Relaxed surfaces of PF6NO (P-1)

Miller indices refer to the conventional cell with roughly a = 9.7 Å, b = 4.8 Å, c = 4.7 Å, alpha = 103.7°, beta = 104.2°, gamma = 90.2°. A slab's termination, or an adsorbate's site, needn't be the most stable one. Unless it was free, the lattice is the bulk crystal's, which may come from another functional.

A (01-1) slab (48 F, 8 N, 8 O and 8 P atoms), relaxed in r2SCAN+rVV10:
72
Lattice="5.8496 0 0 -2.0184 9.4021 0 0 0 27.4587" pbc="T T F"
F 1.474 3.334 6.865
F 0.32 7.921 6.87
F 2.973 0.705 7.129
F 2.133 5.486 7.319
O 5.262 1.899 7.72
N 4.12 6.673 7.658
F 2.432 8.458 7.66
F 3.464 3.739 7.928
P 0.899 8.821 8.078
P 1.921 4.122 8.18
F 0.385 4.53 8.461
F -0.63 9.19 8.514
O 4.423 6.392 8.644
N -0.28 1.599 8.7
F 0.85 7.535 9.04
F 1.719 2.769 9.065
F 3.485 0.314 9.314
F 2.369 4.92 9.528
F 4.413 2.811 10.535
F 3.304 7.483 10.582
F 0.052 0.254 11.002
F -0.865 4.977 11.042
N 1.164 6.128 11.306
O 2.317 1.369 11.447
F -0.486 7.996 11.487
F 0.533 3.268 11.611
P 4.836 3.596 11.888
P 3.82 8.313 11.878
F 3.287 3.925 12.165
O 1.531 5.804 12.257
F 2.273 8.626 12.263
N 2.665 1.058 12.409
F 4.684 2.216 12.732
F 3.755 6.967 12.749
F -0.592 4.384 13.239
F -1.519 9.143 13.171
F 1.492 2.287 14.22
F 0.401 6.93 14.288
F 2.066 4.455 14.727
F 0.976 9.107 14.71
N 4.084 5.614 15.05
O 5.218 0.867 15.202
F 2.458 7.448 15.195
F 3.462 2.747 15.294
P 1.914 3.075 15.571
P 0.911 7.761 15.58
F 0.367 3.403 15.848
O 4.433 5.302 16.012
F -0.632 8.078 15.972
N 5.586 0.544 16.153
F 1.765 1.694 16.417
F 0.848 6.417 16.457
F 2.336 3.861 16.924
F 1.428 8.59 16.876
F 4.381 1.751 17.931
F 3.264 6.358 18.145
F -0.819 3.902 18.394
F 3.882 8.538 18.419
O 2.326 0.279 18.815
N 1.18 5.072 18.759
F -0.488 6.883 18.945
F 0.515 2.141 18.998
P 4.828 2.549 19.279
P 3.832 7.252 19.38
F 3.285 2.933 19.531
O 1.487 4.772 19.739
F 2.299 7.615 19.798
N 0.611 9.401 19.801
F 4.616 1.185 20.139
F 3.776 5.967 20.33
F -0.574 3.337 20.594
F -1.439 8.153 20.589

A (20-1) slab (48 F, 8 N, 8 O and 8 P atoms), relaxed in r2SCAN+rVV10:
72
Lattice="4.7519 0 0 -2.4622 11.5122 0 0 0 27.208" pbc="T T F"
F 3.271 5.964 6.758
F 0.08 10.81 6.84
F 4.527 0.44 6.851
F 1.224 4.969 7.012
N 0.975 2.431 7.534
O -0.376 8.168 7.563
F 1.943 9.792 7.656
F 3.097 3.908 7.768
P 2.433 5.382 7.99
P 1.16 11.186 7.954
F 1.779 6.851 8.229
F 2.842 1.068 8.271
O 0.479 2.629 8.46
N -0.878 8.472 8.457
F -1.1 5.783 8.996
F 4.705 0.046 9.085
F 0.255 10.432 9.081
F 1.61 4.8 9.246
F 2.163 8.762 10.511
F 3.437 3.06 10.617
F 1.401 2.012 10.69
F 0.081 7.825 10.674
N -0.182 5.039 11.212
F 1.904 6.681 11.432
O -1.466 10.895 11.366
F 3.244 0.941 11.475
P 1.286 8.152 11.71
P 2.533 2.367 11.778
F 0.669 9.626 11.99
F 1.822 3.792 12.066
O -0.723 5.415 12.054
N -2.003 11.2 12.239
F 2.491 8.483 12.748
F 1.628 1.669 12.928
F 3.666 2.719 12.858
F 0.408 7.545 12.909
F 0.25 4.779 14.35
F 2.288 5.83 14.28
F 1.046 11.465 14.299
F -1.037 10.527 14.46
N -1.295 7.811 14.969
F 2.094 3.706 15.142
O -0.112 2.083 15.154
F 0.785 9.384 15.218
P 1.384 5.132 15.43
P 0.168 10.858 15.498
F 0.673 6.557 15.733
F 2.012 0.817 15.776
O 2.92 8.115 15.842
N 4.099 2.459 15.996
F 2.515 5.487 16.518
F 1.373 11.185 16.534
F 0.479 4.438 16.591
F -0.709 10.249 16.697
F 2.307 2.699 17.962
F -0.789 7.452 18.123
F 1.199 8.578 18.127
F 0.264 1.715 18.212
O 3.437 4.869 18.748
N 2.332 10.538 18.751
F 1.074 6.43 18.937
F 2.137 0.647 18.979
P 1.483 2.116 19.218
P 0.294 7.824 19.254
F 0.819 3.59 19.44
F -0.489 9.218 19.552
O 1.83 10.842 19.645
N 2.941 5.067 19.674
F 2.692 2.529 20.196
F 0.645 1.534 20.45
F -0.61 7.058 20.357
F 1.374 8.201 20.368

A (001) slab (36 F, 6 N, 6 O and 6 P atoms), relaxed in r2SCAN+rVV10:
54
Lattice="4.7519 0 0 -0.1623 9.6149 0 0 0 27.6595" pbc="T T F"
O 2.943 2.76 7.277
F 0.504 8.845 8.015
F 0.633 3.968 8.141
F 3.472 0.392 8.332
N 2.679 2.449 8.275
F 3.536 5.24 8.484
F 0.724 1.279 8.994
F 0.847 6.07 9.066
P 4.551 9.474 9.283
P -0.013 4.762 9.41
F 3.761 8.137 9.58
F 3.895 3.406 9.797
F 1.19 4.219 10.342
F 1.027 9.026 10.252
F 4.011 0.581 10.561
F 4.088 5.498 10.695
N 2.003 6.887 10.971
O 1.926 1.91 11.307
O 1.481 6.533 11.834
N 1.431 1.537 12.179
F 4.223 2.937 12.548
F 4.075 7.784 12.499
F 2.416 4.278 12.858
F 2.214 9.033 12.934
F 4.442 0.177 13.574
F 4.463 4.951 13.631
P 3.521 3.64 13.83
P 3.44 8.448 13.83
F 2.578 2.329 14.029
F 2.6 7.103 14.085
F -0.087 7.862 14.726
F 4.626 3.002 14.801
F 2.819 4.344 15.111
F 2.805 9.111 15.16
N 0.859 5.743 15.48
O 0.809 0.747 15.825
O 0.363 5.37 16.352
N 0.287 0.394 16.689
F 2.953 1.782 16.965
F 3.03 6.7 17.098
F 1.1 3.061 17.317
F 1.1 7.869 17.408
F 3.147 3.875 17.862
F 3.119 8.759 18.08
P 2.302 2.519 18.249
P 2.328 7.422 18.376
F 1.443 1.21 18.594
F 1.565 6.001 18.666
F 3.505 2.041 19.175
F 3.57 6.888 19.328
N 4.362 4.832 19.385
F 1.657 3.313 19.518
F 1.623 8.051 19.645
O 4.098 4.521 20.382

A (2-12) slab (84 F, 14 N, 14 O and 14 P atoms), relaxed in r2SCAN+rVV10:
126
Lattice="9.541 0 0 -2.5379 11.431 0 0 0 28.0842" pbc="T T F"
F 7.011 11.326 6.776
F 3.632 5.661 6.861
N 0.65 9.306 8.229
F 0.482 1.56 8.258
O 6.603 2.991 8.272
P 0.024 0.019 8.35
F 8.009 0.473 8.393
P 3.509 5.643 8.438
F 2.033 6.271 8.378
F -0.909 11.026 8.394
F 2.949 4.156 8.453
F 4.125 7.193 8.488
F 6.622 9.918 8.519
F 5.037 5.104 8.583
O 0.368 8.348 8.621
F -0.656 4.361 8.73
F 2.927 9.912 8.662
N 6.668 2.356 9.135
N 5.761 7.617 9.847
F 0.094 0.156 9.996
O 2.31 1.914 9.971
F 3.44 5.698 10.085
F 1.277 10.516 10.118
F 5.828 0.17 10.156
P -0.664 4.443 10.321
F 7.338 4.919 10.292
F -0.164 5.98 10.288
P 2.857 10.056 10.273
F 8.372 2.874 10.393
F 0.855 3.939 10.401
F 2.38 8.536 10.375
F 4.405 9.623 10.411
F 4.774 2.933 10.532
N 2.199 1.09 10.644
F -1.235 8.679 10.55
O 5.703 6.931 10.668
N 1.757 6.344 11.671
O 7.825 0.466 11.852
F -0.7 4.486 11.949
F 2.753 10.22 11.872
F 3.17 3.515 12.045
F 5.224 4.511 12.143
F 6.711 9.263 12.077
F -0.786 10.299 12.102
F 4.135 1.46 12.161
P 4.68 2.981 12.16
F 7.763 7.249 12.232
P -1.28 8.77 12.169
F 6.198 2.457 12.261
F 0.266 8.284 12.256
F 0.654 1.687 12.424
O 1.69 5.594 12.431
F 3.966 7.363 12.424
N 5.251 11.152 12.619
N 7.075 5.014 13.532
F 4.597 3.034 13.776
F -1.328 8.869 13.783
O 1.082 10.606 13.805
F 8.586 2.227 13.93
F 0.031 0.176 14.032
P 0.56 1.712 14.042
F 5.613 6.964 13.985
P 4.062 7.428 14.042
F 4.527 8.964 13.962
F 1.09 3.249 14.052
F 3.598 5.892 14.122
F 2.511 7.892 14.1
F 2.076 1.198 14.154
F 6.065 0.39 14.308
O 7.042 4.25 14.28
F -0.089 5.987 14.302
N 1.049 9.842 14.552
N 2.873 3.704 15.465
F 0.467 1.738 15.66
F 4.158 7.493 15.66
O 6.434 9.262 15.653
F 4.463 0.968 15.823
F 7.858 6.572 15.828
P 5.982 0.444 15.924
F 6.526 1.965 15.923
P -0.137 6.086 15.915
F 0.361 7.607 15.852
F 2.9 10.345 15.941
F -0.631 4.557 15.983
F 1.413 5.593 16.007
F 4.954 11.341 16.039
F -0.717 10.37 16.135
O 2.837 2.959 16.232
F 5.371 4.636 16.213
N 6.367 8.512 16.413
N 8.463 2.335 17.44
O 2.421 7.925 17.416
F -0.182 6.177 17.534
F 5.888 0.492 17.552
F 2.29 0.551 17.691
F 3.719 5.233 17.674
F 5.744 6.32 17.709
F -2.272 10.916 17.684
P 5.267 4.8 17.811
F -1.253 8.876 17.796
F 0.786 9.937 17.792
P -0.753 10.413 17.763
F 4.834 3.255 17.928
F 6.847 4.34 17.966
F 4.684 9.158 17.999
O 8.352 1.511 18.113
F 1.027 3.269 18.088
N 2.363 7.239 18.237
N 3.994 1.069 18.949
F 5.197 4.944 19.422
F -0.761 10.495 19.354
O 7.756 6.508 19.464
F 3.087 9.752 19.502
F 1.502 4.938 19.565
F 3.999 7.663 19.596
P 4.615 9.213 19.647
F 5.175 10.7 19.631
F 2.653 2.952 19.691
P 1.097 3.406 19.734
F -0.508 3.829 19.69
F 6.091 8.585 19.706
O 4.059 0.434 19.812
F 0.639 1.865 19.826
N 7.474 5.55 19.855
F 4.492 9.195 21.223
F 1.113 3.529 21.308
